Relaxed structures from a DFT study of gaseous NbF5(PH3); name: pentafluoro(phosphine)niobium

They can include metastable forms and fragments. An ion may have rearranged or come apart. Learned potentials proposed many of the starting structures.

The neutral form of NbF5(PH3) (5 F, 3 H, 1 Nb and 1 P atoms, singlet), relaxed in ωB97X-D3(BJ):
10
pbc="F F F"
Nb 0.215 0.046 1.224
F 1.902 -0.539 0.663
F -0.379 -1.724 1.089
F -1.576 0.594 1.151
F 0.502 0.153 3.04
F 0.713 1.779 0.712
P -0.254 -0.066 -1.487
H -0.92 1.033 -2.053
H -1.049 -1.113 -1.98
H 0.843 -0.162 -2.358

The cation of NbF5(PH3) (5 F, 3 H, 1 Nb and 1 P atoms, charge +1, doublet), relaxed in ωB97X-D3(BJ):
10
pbc="F F F"
Nb 1.424 1.187 0.137
F -0.003 -0.222 0.017
F 2.7 2.478 0.235
F 1.894 0.655 -1.535
F 0.042 2.35 0.35
F 2.036 0.258 1.571
P -1.917 -1.327 -0.168
H -1.505 -2.024 0.968
H -1.353 -1.9 -1.307
H -3.317 -1.454 -0.269

The anion of NbF5(PH3) (5 F, 3 H, 1 Nb and 1 P atoms, charge -1, doublet), relaxed in ωB97X-D3(BJ):
10
pbc="F F F"
Nb 0.253 0.109 1.147
F 2.184 -0.12 0.716
F -0.033 -1.772 0.831
F -1.686 0.332 1.542
F 0.659 0.13 3.039
F 0.361 1.957 0.647
P -0.321 -0.089 -1.468
H -0.449 1.03 -2.317
H -1.515 -0.738 -1.845
H 0.545 -0.838 -2.292

The neutral form of NbF4(PH3) (4 F, 3 H, 1 Nb and 1 P atoms, doublet), relaxed in ωB97X-D3(BJ):
9
pbc="F F F"
Nb 0.229 0.451 1.193
F 2.035 0.473 0.658
F -0.009 -1.351 1.701
F -1.159 1.598 0.653
F 0.356 1.303 2.883
P -0.264 -0.454 -1.308
H -1.565 -0.898 -1.599
H -0.088 0.43 -2.386
H 0.465 -1.552 -1.794

The cation of NbF4(PH3) (4 F, 3 H, 1 Nb and 1 P atoms, charge +1, singlet), relaxed in ωB97X-D3(BJ):
9
pbc="F F F"
Nb 0.215 0.459 1.208
F 1.871 0.715 0.53
F -0.262 -1.228 1.648
F -1.092 1.606 0.711
F 0.505 1.098 2.879
P -0.234 -0.504 -1.324
H -1.523 -1.002 -1.562
H -0.066 0.424 -2.363
H 0.587 -1.568 -1.726

The anion of NbF4(PH3) (4 F, 3 H, 1 Nb and 1 P atoms, charge -1, triplet), relaxed in ωB97X-D3(BJ):
9
pbc="F F F"
Nb 0.192 0.39 1.063
F 1.812 1.277 0.402
F 0.283 -1.466 1.693
F -1.534 1.318 0.992
F 0.523 1.075 2.918
P -0.226 -0.46 -1.252
H -1.41 -0.123 -1.963
H 0.659 -0.16 -2.323
H -0.299 -1.852 -1.529
